Relaxed point defects in CuPdBe4 (F-43m)

Each is one defect in a periodic cell, named by the atoms that it adds and removes. Nearby atoms may have rearranged, and its site needn't be the most stable one. Unless it was free, the lattice is the bulk crystal's, which may come from another functional.

One Cu vacancy (Be64Cu15Pd16), relaxed in r2SCAN+rVV10:
95
Lattice="-6.0703 6.0703 -6.0703 6.0703 6.0703 -6.0703 6.0703 -6.0703 -6.0703" pbc="T T T"
Be 3.796 3.796 -14.411
Be 5.31 5.31 -14.424
Be 6.837 2.274 -12.898
Be 5.313 3.797 -12.907
Be 3.797 5.313 -12.907
Be 2.274 6.837 -12.898
Cu 3.027 3.027 -12.137
Be 3.787 0.761 -11.38
Be 9.844 0.773 -11.368
Be 5.304 2.274 -11.384
Be 0.761 3.787 -11.38
Be 6.827 3.797 -11.374
Be 2.274 5.304 -11.384
Be 3.797 6.827 -11.374
Be 0.773 9.844 -11.368
Pd 1.481 1.481 -10.66
Pd 7.582 1.521 -10.62
Pd 4.55 4.55 -10.629
Pd 1.521 7.582 -10.62
Be 6.837 -0.757 -9.867
Be 5.304 0.757 -9.867
Be 3.8 2.275 -9.866
Be 2.275 3.8 -9.866
Be 0.757 5.304 -9.867
Be -0.757 6.837 -9.867
Be 0.773 -0.773 -9.844
Be -0.773 0.773 -9.844
Cu 3.027 0.004 -9.114
Cu 9.114 -0.004 -9.114
Cu 0.004 3.027 -9.114
Cu 6.074 3.044 -9.097
Cu 3.044 6.074 -9.097
Cu -0.004 9.114 -9.114
Be 0.761 0.761 -8.353
Be 5.297 5.297 -8.367
Be 3.796 -2.27 -8.345
Be 5.313 -0.767 -8.344
Be 6.827 0.767 -8.344
Be 2.275 2.275 -8.34
Be 8.345 2.27 -8.345
Be -2.27 3.796 -8.345
Be 3.791 3.791 -8.349
Be -0.767 5.313 -8.344
Be 0.767 6.827 -8.344
Be 2.27 8.345 -8.345
Pd 1.521 -1.521 -7.582
Pd 7.591 -1.512 -7.591
Pd -1.521 1.521 -7.582
Pd 4.55 1.512 -7.591
Pd 1.512 4.55 -7.591
Pd -1.512 7.591 -7.591
Be 6.843 -3.773 -6.843
Be 5.31 -2.283 -6.831
Be 3.797 -0.767 -6.827
Be 2.274 0.757 -6.837
Be 0.757 2.274 -6.837
Be 6.831 2.283 -6.831
Be -0.767 3.797 -6.827
Be 5.297 3.773 -6.843
Be -2.283 5.31 -6.831
Be 3.773 5.297 -6.843
Be -3.773 6.843 -6.843
Be 2.283 6.831 -6.831
Cu 3.044 -3.044 -6.074
Cu 0 0 -6.07
Cu 6.07 0 -6.07
Cu -3.044 3.044 -6.074
Cu 3.044 3.044 -6.066
Cu 0 6.07 -6.07
Be 5.297 -3.773 -5.297
Be 2.274 -0.757 -5.304
Be 3.797 0.767 -5.313
Be -0.757 2.274 -5.304
Be 5.31 2.283 -5.31
Be 0.767 3.797 -5.313
Be -3.773 5.297 -5.297
Be 2.283 5.31 -5.31
Pd 1.521 1.521 -4.559
Pd 4.59 4.59 -4.59
Pd 4.55 -1.512 -4.55
Pd -1.512 4.55 -4.55
Be 3.791 -3.791 -3.791
Be 2.275 -2.275 -3.8
Be 0.761 -0.761 -3.787
Be -0.761 0.761 -3.787
Be -2.275 2.275 -3.8
Be 3.796 2.27 -3.796
Be -3.791 3.791 -3.791
Be 2.27 3.796 -3.796
Cu 3.027 -0.004 -3.027
Cu -0.004 3.027 -3.027
Be 0.773 0.773 -2.297
Be 2.279 2.279 -2.279
Pd 1.481 -1.481 -1.481
Pd -1.481 1.481 -1.481
